Relaxed structures from a DFT study of interstitial H near the interface of amorphous HfO2 on amorphous In3GaZn2O8

They can include metastable forms and reference structures, such as a clean host or a free molecule. Learned potentials proposed many of the starting structures, and made any amorphous part.

A periodic cell (Ga10HHf40In30O160Zn20, charge -1), relaxed in r2SCAN:
261
Lattice="11 0 0 0 11 0 0 0 26.6804" pbc="T T T"
O 4.321 5.696 0.317
In 1.716 9.209 0.27
O 5.038 10.99 0.495
O 3.475 8.229 0.711
Ga 0.836 4.031 0.786
In 9.627 1.805 0.949
O 10.512 5.358 0.904
Zn 5.095 1.87 1.03
O 0.395 7.753 1.122
O 6.97 5.27 1.43
Zn 6.9 7.376 1.419
O 7.44 9.615 1.448
O 8.849 7.299 1.551
In 9.636 9.346 1.799
In 1.942 0.92 1.89
O 0.731 10.193 1.914
O 0.578 2.541 1.95
O 1.924 5.007 2.041
In 4.845 9.488 1.953
In 3.659 6.474 2.108
Zn 7.246 0.379 2.258
O 3.568 2.19 2.348
In 8.865 5.239 2.324
Ga 0.731 6.444 2.424
O 9.251 0.372 2.463
O 6.371 2.232 2.52
Zn 5.915 4.101 2.511
O 9.11 3.171 2.746
O 5.386 7.589 2.747
O 3.153 10.44 2.967
Zn 3.005 3.774 3.331
O 2.123 7.34 3.29
O 4.564 5.008 3.496
O 5.824 10.659 3.496
Zn 4.373 0.933 3.717
O 10.515 5.846 3.67
In 1.578 9.26 3.781
O 10.283 9.051 3.891
Zn 7.724 2.405 3.953
In 10.921 3.409 4.01
O 7.857 5.607 4.22
In 9.969 0.108 4.496
O 0.606 1.362 4.564
In 5.765 6.577 4.663
In 9.248 7.344 4.682
O 8.008 0.682 4.93
O 1.873 3.82 4.936
O 7.284 8.064 4.937
In 6.652 9.934 5.303
O 3.785 1.542 5.399
O 7.029 3.079 5.657
O 9.754 3.75 5.692
O 3.873 6.931 5.753
Ga 8.029 4.658 5.857
O 1.851 9.168 5.86
In 1.88 1.913 6.17
In 2.618 5.331 6.255
O 4.759 9.737 6.339
O 6.241 5.449 6.356
O 9.903 7.904 6.567
Ga 3.408 8.474 6.624
O 10.071 10.727 6.676
Ga 4.308 0.463 6.822
Zn 5.44 3.543 6.824
In 7.651 1.455 6.945
H 9.167 10.32 6.861
Zn 0.342 9.113 7.033
O 7.528 10.339 7.202
O 5.616 1.557 7.471
O 3.709 4.073 7.481
O 8.692 5.358 7.499
O 0.984 5.579 7.472
In 10.491 4.061 7.709
O 2.74 0.509 7.751
O 0.807 2.336 7.948
Ga 9.074 7.108 7.953
O 9.065 2.337 8.132
Zn 6.452 6.026 8.152
O 2.987 8.144 8.447
In 10.415 0.658 8.617
O 6.323 4.035 8.792
O 7.489 7.627 8.765
O 0.578 9.804 8.877
Zn 1.343 6.692 9.02
In 7.053 9.764 9.142
O 10.343 7.057 9.288
Zn 2.084 2.125 9.426
In 2.688 10.07 9.38
Zn 5.415 1.346 9.456
In 4.327 4.456 9.525
O 4.898 10.418 9.609
O 5.308 6.396 9.744
O 7.276 1.104 9.75
In 8 3.36 9.786
O 10.018 4.284 9.833
O 9.118 10.05 9.755
O 3.984 2.469 9.931
O 2.665 5.651 10.171
Ga 10.531 8.813 10.292
O 10.456 1.266 10.567
In 3.709 7.428 10.56
O 2.287 0.565 10.733
Ga 9.761 5.953 10.813
O 1.243 7.864 10.756
In 6.956 7.098 11.032
O 1.63 3.052 11.203
O 7.964 5.292 11.181
O 6.57 9.126 11.156
In 8.579 0.578 11.29
O 9.126 7.697 11.358
O 3.441 9.171 11.597
Ga 5.071 10.145 11.596
In 10.594 3.095 11.671
O 8.473 2.713 11.792
Zn 0.78 0.407 11.896
In 3.549 1.983 11.979
O 4.019 4.106 12.124
In 2.036 4.897 12.077
O 10.842 9.706 12.088
O 10.852 5.286 12.194
O 5.397 0.911 12.251
O 5.251 6.839 12.467
In 1.387 8.356 12.794
Zn 8.071 4.272 12.922
In 9.134 8.806 13.135
O 8.057 10.691 13.056
O 10.773 1.515 13.18
Ga 4.974 5.183 13.223
O 2.244 6.495 13.464
O 2.557 0.993 13.563
O 5.164 9.867 13.668
O 6.392 4.173 13.768
O 1.192 3.911 13.942
O 10.69 7.584 13.943
Zn 5.804 8.039 13.948
O 7.668 7.695 14.037
Hf 6.342 0.423 14.211
O 9.251 4.651 14.405
Hf 0.069 5.667 14.395
Zn 3.356 10.388 14.361
Zn 9.757 0.717 14.708
Hf 1.152 2.059 14.7
O 2.243 8.787 14.725
O 4.325 5.333 14.987
O 5.202 1.958 15.066
O 8.052 0.439 15.41
Hf 3.107 6.972 15.394
O 0.453 10.943 15.391
Zn 8.302 6.733 15.529
O 10.406 2.424 15.697
Hf 5.821 3.927 15.734
O 4.875 7.989 15.669
O 1.517 5.84 15.964
O 2.455 2.418 16.218
O 5.812 10.776 16.162
O 10.02 5.998 16.268
O 3.087 10.77 16.307
O 7.491 2.83 16.354
Hf 9.257 3.912 16.405
O 6.968 5.467 16.361
Hf 1.35 9.749 16.661
Hf 4.332 1.251 16.828
O 7.635 7.96 17.03
Hf 5.799 8.947 17.183
Hf 7.78 0.949 17.324
O 4.676 3.428 17.323
O 2.502 7.843 17.328
O 10.796 8.316 17.386
O 0.105 4.114 17.613
Hf 0.625 6.445 17.706
O 9.473 10.7 17.656
Hf 1.987 3.336 17.91
O 8.613 4.657 18.207
O 5.929 1.292 18.301
O 9.208 2.075 18.287
Hf 7.073 6.034 18.33
Hf 9.024 8.826 18.323
O 5.298 7.394 18.413
O 4.484 9.901 18.526
O 7.215 10.046 18.511
O 1.279 10.677 18.476
O 3.349 1.911 18.667
O 2.176 5.174 18.754
O 0.874 2.137 19.122
Hf 10.469 0.563 19.237
O 5.971 4.837 19.338
Hf 3.58 8.146 19.339
Hf 5.231 3.018 19.424
Hf 10.026 3.673 19.435
O 10.659 5.864 19.52
O 8.341 7.197 19.478
O 1.452 7.706 19.735
O 9.994 9.492 19.997
Hf 5.896 10.704 20.032
Hf 2.494 0.669 20.066
O 6.811 2.442 20.495
O 4.507 1.038 20.711
O 9.811 1.934 20.725
O 8.69 4.501 20.725
Hf 1.511 5.77 20.657
O 3.608 6.6 20.661
O 2.713 9.695 20.713
O 5.097 9.046 20.913
O 0.636 0.177 21.003
O 0.467 3.987 21.045
O 4.27 3.691 21.12
Hf 9.281 6.341 21.139
Hf 0.694 9.07 21.185
O 7.334 10.665 21.381
O 2.292 1.921 21.698
O 0.087 6.971 21.891
Hf 7.485 3.466 21.995
Hf 0.312 2.133 22.08
O 8.017 7.605 22.083
Hf 4.391 5.489 22.199
O 6.404 5.184 22.38
O 2.255 5.624 22.537
Hf 4.141 2.142 22.632
Hf 3.906 9.115 22.573
Hf 8.203 9.521 22.656
O 1.958 8.55 22.806
O 10.217 9.39 22.787
O 4.18 0.019 23.093
O 8.851 5.349 23.078
O 6.178 2.341 23.243
O 8.885 2.598 23.286
O 4.807 7.347 23.263
O 4.025 4.045 23.605
O 0.598 0.658 23.714
O 0.43 3.237 23.813
Hf 7.253 6.57 23.798
Hf 1.343 6.859 23.826
O 8.613 10.906 24.25
O 7.277 8.63 24.254
O 3.208 1.83 24.541
Hf 9.716 4.189 24.549
Hf 7.508 1.691 24.685
Hf 10.507 10.226 24.688
O 3.755 9.175 24.836
O 6.131 0.159 24.905
O 10.928 5.887 24.894
O 5.755 5.771 24.995
O 2.797 6.283 25.04
Hf 4.124 0.098 25.236
O 0.59 8.479 25.229
Hf 1.165 1.879 25.258
O 8.048 3.489 25.504
O 8.402 6.232 25.482
Hf 3.853 4.276 25.58
Hf 4.483 7.354 25.584
Hf 7.29 9.862 26.065
O 10.839 0.545 26.19
O 10.608 3.098 26.201
O 9.294 9.116 26.192
O 5.316 3.098 26.264
O 2.171 3.476 26.304
Zn 6.75 4.663 26.309
Hf 10.025 7.08 26.349
O 2.375 0.275 26.463
O 6.043 8.262 26.535
O 7.914 0.939 26.639

A periodic cell (Ga10HHf40In30O160Zn20, charge +1), relaxed in r2SCAN:
261
Lattice="11 0 0 0 11 0 0 0 26.6804" pbc="T T T"
O 4.375 5.755 0.332
In 1.733 9.248 0.254
O 5.067 0.013 0.511
Ga 0.85 4.076 0.732
O 3.486 8.263 0.741
In 9.635 1.841 0.947
O 10.523 5.393 0.913
Zn 5.011 1.869 1.069
O 0.418 7.782 1.117
O 7.013 5.319 1.425
Zn 6.921 7.391 1.415
O 7.413 9.641 1.484
O 8.87 7.339 1.617
In 9.61 9.397 1.781
O 0.571 2.622 1.919
In 4.87 9.502 1.94
O 0.693 10.202 1.912
In 1.858 0.951 1.98
O 1.971 5.044 1.958
Zn 7.215 0.465 2.146
In 3.673 6.521 2.099
Zn 5.879 4.104 2.334
In 8.886 5.262 2.335
O 3.541 2.162 2.412
Ga 0.756 6.437 2.368
O 9.227 0.411 2.477
O 6.394 2.275 2.493
O 9.114 3.207 2.771
O 5.433 7.623 2.83
O 3.13 10.408 2.922
Zn 3.003 3.803 3.29
O 2.119 7.33 3.286
O 4.6 5.004 3.43
O 5.783 10.737 3.49
O 10.569 5.849 3.65
In 1.543 9.244 3.69
Zn 4.215 0.869 3.815
O 10.222 9.075 3.888
Zn 7.698 2.442 3.955
In 10.978 3.397 3.982
O 0.67 1.282 4.252
O 7.936 5.753 4.267
In 9.927 0.134 4.51
In 5.675 6.501 4.661
In 9.385 7.311 4.673
O 1.852 3.922 4.803
O 7.993 0.729 4.954
O 7.236 8.123 5.235
In 6.547 10.105 5.294
O 3.483 1.347 5.479
O 9.783 3.699 5.641
O 7.038 3.13 5.676
O 3.801 6.901 5.675
O 1.814 9.267 5.743
Ga 8.085 4.674 5.858
In 1.518 1.202 6.216
In 2.576 5.252 6.236
H 7.347 8.017 6.197
O 4.7 9.727 6.308
O 6.322 5.545 6.365
O 10.643 0.054 6.512
Ga 3.326 8.467 6.52
O 9.871 7.947 6.562
Ga 4.217 0.427 6.917
Zn 5.484 3.589 6.881
In 7.623 1.453 6.987
Zn 0.308 9.193 6.983
O 7.421 10.36 7.178
O 5.55 1.575 7.397
O 3.824 4.26 7.511
O 8.803 5.319 7.465
O 0.977 5.565 7.465
In 10.566 3.991 7.68
O 2.686 0.307 7.888
O 0.848 2.283 7.915
Ga 9.16 7.042 7.971
O 9.082 2.342 8.087
Zn 6.355 6.046 8.206
O 2.83 8.103 8.257
In 10.316 0.589 8.566
O 7.516 7.588 8.664
O 6.325 4.077 8.796
O 0.483 9.765 8.856
Zn 1.469 6.737 8.98
In 7.011 9.695 9.09
O 10.417 7.028 9.303
Zn 5.409 1.321 9.427
Zn 2.113 1.948 9.361
In 2.627 9.8 9.524
In 4.301 4.467 9.579
O 4.957 10.391 9.575
O 7.283 1.2 9.675
O 9.042 10.035 9.716
In 8.012 3.37 9.761
O 10.039 4.251 9.805
O 5.274 6.431 9.841
O 3.974 2.446 9.877
O 2.638 5.66 10.233
Ga 10.503 8.812 10.263
O 10.425 1.207 10.52
O 2.3 0.462 10.734
O 1.333 8.038 10.707
Ga 9.793 5.913 10.797
In 6.996 7.072 11.034
In 3.749 7.2 11.124
In 8.52 0.567 11.246
O 1.646 2.971 11.186
O 7.993 5.264 11.163
O 6.633 9.101 11.151
O 9.145 7.67 11.329
In 10.598 3.036 11.601
O 3.541 9.167 11.588
Ga 5.142 10.138 11.562
O 8.481 2.693 11.764
Zn 0.761 0.392 11.859
In 3.554 1.926 11.93
O 4.057 4.089 12.072
In 2.023 4.797 12.112
O 10.794 9.699 12.074
O 5.431 0.901 12.214
O 10.861 5.245 12.185
O 5.387 6.776 12.55
In 1.339 8.356 12.791
Zn 8.047 4.212 12.908
O 8.057 10.699 13.035
In 9.126 8.804 13.11
O 10.81 1.515 13.157
O 2.589 6.602 13.179
Ga 4.978 5.108 13.262
O 2.6 0.998 13.563
O 5.205 9.865 13.67
O 6.391 4.098 13.793
O 10.706 7.511 13.874
O 1.225 3.936 13.96
Zn 5.868 8.059 13.998
O 7.717 7.688 14.056
Hf 6.36 0.431 14.219
Zn 3.378 10.375 14.337
O 9.195 4.597 14.413
Hf 10.97 5.597 14.388
Zn 9.778 0.727 14.688
Hf 1.181 2.038 14.695
O 2.24 8.775 14.678
O 4.31 5.302 14.998
O 5.193 1.936 15.089
O 8.077 0.441 15.396
Hf 3.139 6.998 15.352
O 0.483 10.95 15.379
Zn 8.281 6.716 15.566
O 10.431 2.433 15.67
O 4.896 7.986 15.679
Hf 5.814 3.902 15.77
O 1.485 5.925 15.837
O 2.461 2.386 16.23
O 5.856 10.771 16.179
O 9.996 5.96 16.262
O 3.114 10.727 16.289
O 7.479 2.809 16.377
Hf 9.25 3.87 16.435
O 6.945 5.457 16.384
Hf 1.362 9.745 16.668
Hf 4.34 1.212 16.848
O 7.644 7.953 17.044
Hf 5.817 8.946 17.207
Hf 7.79 0.925 17.322
O 4.658 3.416 17.349
O 2.514 7.835 17.295
O 10.806 8.297 17.374
O 0.14 4.12 17.597
Hf 0.648 6.426 17.663
O 9.486 10.691 17.659
Hf 2.021 3.324 17.916
O 8.623 4.653 18.224
O 5.945 1.282 18.317
O 9.241 2.086 18.25
Hf 9.046 8.814 18.331
Hf 7.072 6.027 18.351
O 5.308 7.393 18.428
O 4.493 9.91 18.531
O 7.231 10.036 18.526
O 1.294 10.676 18.474
O 3.364 1.887 18.678
O 2.191 5.191 18.724
O 0.894 2.141 19.127
Hf 10.486 0.568 19.23
Hf 5.239 3.003 19.438
Hf 10.052 3.682 19.434
O 5.981 4.822 19.36
Hf 3.596 8.151 19.35
O 10.68 5.877 19.51
O 8.346 7.196 19.491
O 1.48 7.721 19.738
O 10.014 9.488 19.999
Hf 5.913 10.711 20.042
Hf 2.506 0.669 20.084
O 6.826 2.432 20.507
Hf 1.53 5.782 20.643
O 4.521 1.042 20.73
O 9.825 1.945 20.711
O 8.725 4.505 20.746
O 3.624 6.595 20.661
O 2.724 9.702 20.732
O 5.103 9.05 20.918
O 0.642 0.185 21.006
O 0.495 3.993 21.04
O 4.283 3.69 21.138
Hf 9.299 6.355 21.135
Hf 0.705 9.075 21.19
O 7.345 10.675 21.396
O 2.306 1.921 21.717
O 0.104 6.982 21.891
Hf 7.493 3.475 21.989
Hf 0.324 2.144 22.073
O 8.033 7.619 22.096
Hf 4.404 5.49 22.202
O 6.418 5.2 22.383
O 2.268 5.634 22.542
Hf 4.153 2.147 22.645
Hf 3.911 9.131 22.576
Hf 8.206 9.531 22.67
O 1.964 8.563 22.824
O 10.22 9.407 22.801
O 4.202 0.025 23.116
O 8.867 5.374 23.097
O 6.195 2.358 23.267
O 8.898 2.608 23.283
O 4.799 7.366 23.281
O 4.046 4.054 23.626
O 0.612 0.666 23.728
O 0.444 3.245 23.813
Hf 7.27 6.583 23.794
Hf 1.36 6.865 23.821
O 7.268 8.645 24.275
O 8.614 10.915 24.276
Hf 9.738 4.195 24.534
O 3.223 1.831 24.559
Hf 7.528 1.706 24.682
Hf 10.516 10.248 24.689
O 6.138 0.185 24.928
O 10.936 5.907 24.904
O 3.735 9.194 24.869
O 5.766 5.791 24.992
O 2.808 6.3 25.07
O 0.585 8.5 25.241
Hf 4.129 0.113 25.251
Hf 1.185 1.89 25.264
O 8.069 3.496 25.514
O 8.4 6.271 25.513
Hf 3.872 4.324 25.593
Hf 4.497 7.379 25.572
Hf 7.285 9.879 26.068
O 10.847 0.568 26.208
O 10.617 3.126 26.198
O 9.292 9.142 26.227
O 2.189 3.499 26.281
Zn 6.798 4.711 26.287
Hf 10.043 7.108 26.346
O 5.305 3.176 26.389
O 2.387 0.305 26.514
O 6.033 8.292 26.579
O 7.92 0.954 26.673

A periodic cell (Ga10HHf40In30O160Zn20, charge +1), relaxed in r2SCAN:
261
Lattice="11 0 0 0 11 0 0 0 26.6804" pbc="T T T"
O 4.331 5.722 0.329
In 1.728 9.246 0.26
O 5.068 10.997 0.526
Ga 0.84 4.076 0.733
O 3.47 8.243 0.734
In 9.624 1.824 0.945
O 10.519 5.389 0.923
Zn 5.053 1.868 1.071
O 0.403 7.78 1.129
O 6.985 5.276 1.436
Zn 6.905 7.374 1.416
O 7.43 9.632 1.472
O 8.853 7.322 1.593
In 9.616 9.378 1.798
O 0.555 2.614 1.894
O 0.704 10.2 1.909
In 1.865 0.95 2.008
O 1.926 5.006 2.038
In 4.865 9.482 1.96
In 3.658 6.48 2.113
Zn 7.215 0.403 2.236
In 8.869 5.255 2.334
O 3.554 2.159 2.405
Ga 0.725 6.444 2.399
O 9.226 0.403 2.494
Zn 5.917 4.089 2.468
O 6.371 2.23 2.572
O 9.099 3.184 2.767
O 5.391 7.583 2.766
O 3.148 10.408 2.94
Zn 3.015 3.774 3.326
O 2.116 7.309 3.3
O 4.582 4.993 3.486
O 5.826 10.66 3.555
O 10.517 5.886 3.675
In 1.56 9.231 3.696
Zn 4.326 0.871 3.767
In 10.968 3.43 3.926
O 10.272 9.083 3.897
Zn 7.738 2.364 3.998
O 0.718 1.299 4.162
O 7.89 5.625 4.234
In 9.992 0.137 4.507
In 5.782 6.564 4.657
In 9.252 7.371 4.69
O 1.867 3.769 4.903
O 7.286 8.072 4.947
O 8.052 0.647 5.029
O 3.606 1.366 5.438
In 6.673 9.941 5.355
O 9.821 3.702 5.623
O 7.091 3.042 5.722
O 3.864 6.893 5.702
O 1.863 9.235 5.745
Ga 8.076 4.63 5.834
In 1.635 1.51 6.066
In 2.647 5.246 6.216
O 6.284 5.443 6.34
O 4.779 9.691 6.426
O 10.807 0.197 6.479
Ga 3.359 8.454 6.525
O 9.886 8.043 6.562
Ga 4.223 0.407 6.894
Zn 5.495 3.534 6.861
Zn 0.336 9.285 6.944
In 7.661 1.388 7.058
O 7.507 10.291 7.293
O 5.572 1.521 7.421
O 8.809 5.386 7.397
O 1.033 5.642 7.408
O 3.808 4.166 7.512
In 10.579 4.127 7.623
O 2.66 0.403 7.849
O 0.977 2.485 7.863
Ga 9.12 7.123 7.917
O 9.151 2.39 8.05
Zn 6.376 6.011 8.145
O 2.834 8.148 8.275
In 10.649 0.892 8.466
O 7.481 7.525 8.718
O 6.339 4.072 8.788
H 9.039 10.075 8.83
O 0.365 9.842 8.863
Zn 1.48 6.757 8.953
In 6.693 9.512 9.01
Zn 2.251 2.013 9.297
O 10.385 7.027 9.267
Zn 5.438 1.321 9.429
In 2.581 9.843 9.489
O 7.318 1.24 9.609
In 4.324 4.488 9.557
O 4.848 10.415 9.595
In 8.042 3.389 9.726
O 8.859 9.8 9.741
O 10.064 4.258 9.772
O 5.272 6.44 9.814
O 4.041 2.47 9.916
O 2.648 5.672 10.211
Ga 10.536 8.75 10.274
O 10.359 1.142 10.474
O 2.272 0.497 10.688
O 1.319 8.033 10.667
Ga 9.796 5.904 10.771
In 7.008 7.043 11.03
O 1.642 2.979 11.134
O 8.005 5.242 11.147
In 3.768 7.21 11.108
O 6.507 9.05 11.098
In 8.45 0.58 11.203
O 9.151 7.649 11.345
In 10.603 3.014 11.574
O 3.469 9.166 11.618
Ga 5.08 10.129 11.613
O 8.492 2.689 11.739
Zn 0.748 0.383 11.824
In 3.553 1.944 11.937
O 10.791 9.688 12.038
O 4.036 4.091 12.083
In 2.012 4.805 12.079
O 5.432 0.897 12.193
O 10.858 5.234 12.164
O 5.393 6.766 12.542
In 1.37 8.364 12.772
Zn 8.047 4.199 12.898
O 8.025 10.661 12.965
O 10.816 1.502 13.127
In 9.147 8.796 13.119
O 2.592 6.601 13.155
Ga 4.967 5.107 13.264
O 2.6 0.989 13.54
O 5.194 9.86 13.66
O 6.385 4.09 13.773
O 1.226 3.927 13.931
O 10.731 7.511 13.854
Zn 5.869 8.05 13.994
O 7.721 7.691 14.05
Hf 6.361 0.426 14.214
Zn 3.369 10.376 14.348
O 9.2 4.588 14.395
Hf 10.974 5.591 14.369
Zn 9.798 0.723 14.685
Hf 1.189 2.038 14.682
O 2.244 8.77 14.669
O 4.312 5.301 15
O 5.191 1.923 15.069
O 8.089 0.418 15.356
Hf 3.135 6.997 15.352
O 0.495 10.942 15.359
O 10.436 2.425 15.646
Zn 8.281 6.711 15.561
O 4.897 7.986 15.669
Hf 5.819 3.893 15.757
O 1.484 5.912 15.819
O 2.463 2.385 16.214
O 9.997 5.954 16.241
O 5.869 10.766 16.166
O 7.486 2.789 16.343
O 3.115 10.724 16.289
Hf 9.25 3.864 16.422
O 6.95 5.444 16.369
Hf 1.36 9.736 16.67
Hf 4.346 1.207 16.846
O 7.644 7.942 17.036
Hf 5.816 8.937 17.205
Hf 7.794 0.909 17.301
O 4.671 3.396 17.332
O 2.505 7.83 17.274
O 10.804 8.289 17.363
O 0.135 4.11 17.579
O 9.486 10.682 17.64
Hf 0.647 6.416 17.652
Hf 2.015 3.315 17.907
O 9.235 2.077 18.233
O 8.621 4.645 18.204
O 5.954 1.273 18.306
Hf 7.073 6.02 18.343
Hf 9.045 8.806 18.327
O 5.309 7.388 18.421
O 4.497 9.907 18.519
O 7.233 10.028 18.515
O 1.29 10.671 18.465
O 3.363 1.879 18.667
O 2.186 5.182 18.706
O 0.89 2.134 19.113
Hf 10.482 0.562 19.224
O 5.978 4.815 19.342
Hf 5.242 2.996 19.438
Hf 10.047 3.677 19.427
Hf 3.603 8.151 19.368
O 10.678 5.872 19.493
O 8.342 7.189 19.483
O 1.488 7.719 19.731
O 10.014 9.486 19.987
Hf 5.91 10.704 20.037
Hf 2.503 0.669 20.084
O 6.827 2.429 20.502
Hf 1.526 5.778 20.634
O 3.625 6.578 20.648
O 4.518 1.034 20.722
O 9.823 1.942 20.698
O 8.714 4.5 20.728
O 2.719 9.704 20.729
O 5.087 9.041 20.908
O 0.636 0.182 20.998
O 0.487 3.989 21.027
O 4.283 3.684 21.13
Hf 9.292 6.347 21.137
Hf 0.703 9.071 21.188
O 7.338 10.659 21.39
O 2.299 1.92 21.71
O 0.101 6.978 21.875
Hf 7.492 3.473 21.991
Hf 0.316 2.14 22.076
O 8.028 7.61 22.093
Hf 4.398 5.487 22.204
O 6.412 5.192 22.384
O 2.26 5.632 22.529
Hf 4.15 2.143 22.646
Hf 3.909 9.127 22.589
Hf 8.206 9.523 22.67
O 1.964 8.557 22.818
O 10.221 9.399 22.795
O 4.191 0.026 23.118
O 8.859 5.364 23.084
O 6.19 2.349 23.254
O 8.899 2.601 23.275
O 4.803 7.359 23.273
O 4.037 4.048 23.614
O 0.607 0.666 23.726
O 0.442 3.244 23.807
Hf 7.258 6.578 23.802
Hf 1.352 6.858 23.822
O 7.271 8.639 24.271
O 8.613 10.911 24.268
Hf 9.73 4.193 24.534
O 3.219 1.836 24.562
Hf 7.52 1.699 24.682
Hf 10.512 10.242 24.691
O 6.132 0.18 24.931
O 10.931 5.901 24.905
O 3.743 9.189 24.864
O 5.756 5.78 25.004
O 2.803 6.292 25.048
O 0.587 8.494 25.241
Hf 4.125 0.112 25.262
Hf 1.177 1.887 25.268
O 8.053 3.499 25.494
O 8.399 6.261 25.503
Hf 3.871 4.296 25.586
Hf 4.481 7.368 25.591
Hf 7.284 9.875 26.074
O 10.842 0.561 26.204
O 10.603 3.121 26.189
O 9.293 9.138 26.222
O 5.308 3.131 26.347
O 2.175 3.508 26.282
Zn 6.769 4.679 26.303
Hf 10.032 7.106 26.349
O 2.384 0.305 26.511
O 6.035 8.28 26.566
O 7.916 0.956 26.662
